Relaxed crystal structures

CsTe4 (I4/mmm), relaxed in r2SCAN:
{"group": "I4/mmm", "cell": {"a": 7.328, "c": 7.2}, "sites": [["Cs", "2a", 0, 0, 0], ["Te", "8j", 0.2028, 0.5, 0]]}

CsTe4 (P21/c), relaxed in r2SCAN+rVV10:
{"group": "P2_1/c", "cell": {"a": 7.682, "b": 8.215, "c": 13.069, "beta": 82.87}, "sites": [["Cs", "4e", 0.3764, 0.5136, 0.3265], ["Te", "4e", 0.1167, 0.033, 0.1146], ["Te", "4e", 0.1727, 0.0816, 0.324], ["Te", "4e", 0.8404, 0.1933, 0.4068], ["Te", "4e", 0.4078, 0.1424, 0.5277]]}

KTe4 (P21/c), relaxed in r2SCAN+rVV10:
{"group": "P2_1/c", "cell": {"a": 7.156, "b": 7.98, "c": 13.381, "beta": 85.1}, "sites": [["K", "4e", 0.3518, 0.5355, 0.3368], ["Te", "4e", 0.1321, 0.0292, 0.1117], ["Te", "4e", 0.2204, 0.0966, 0.3155], ["Te", "4e", 0.8532, 0.179, 0.3992], ["Te", "4e", 0.4193, 0.1576, 0.5193]]}

BaTe4 (P21/c), relaxed in r2SCAN:
{"group": "P2_1/c", "cell": {"a": 8.119, "b": 6.951, "c": 13.165, "beta": 87.05}, "sites": [["Ba", "4e", 0.2377, 0.1424, 0.4036], ["Te", "4e", 0.1904, 0.6331, 0.4707], ["Te", "4e", 0.1514, 0.4551, 0.1888], ["Te", "4e", 0.3201, 0.6849, 0.667], ["Te", "4e", 0.4861, 0.2492, 0.6194]]}

TiTe4 (P4/mcc), relaxed in r2SCAN:
{"group": "P4/mcc", "cell": {"a": 6.525, "c": 7.094}, "sites": [["Ti", "2a", 0, 0, 0.25], ["Te", "8m", 0.137, 0.3224, 0]]}

KTe4 (P21/c), relaxed in r2SCAN:
{"group": "P2_1/c", "cell": {"a": 7.742, "b": 7.209, "c": 14.04, "beta": 92.14}, "sites": [["K", "4e", 0.1549, 0.1239, 0.3614], ["Te", "4e", 0.1273, 0.6238, 0.4724], ["Te", "4e", 0.3131, 0.5055, 0.2188], ["Te", "4e", 0.3764, 0.5612, 0.6307], ["Te", "4e", 0.4416, 0.1915, 0.5679]]}

KTe4 (P21/c), relaxed in r2SCAN+rVV10:
{"group": "P2_1/c", "cell": {"a": 7.592, "b": 7.145, "c": 13.815, "beta": 91.32}, "sites": [["K", "4e", 0.154, 0.1145, 0.3594], ["Te", "4e", 0.1267, 0.6286, 0.4714], ["Te", "4e", 0.3066, 0.5055, 0.2209], ["Te", "4e", 0.3759, 0.5636, 0.6314], ["Te", "4e", 0.4382, 0.1905, 0.5652]]}
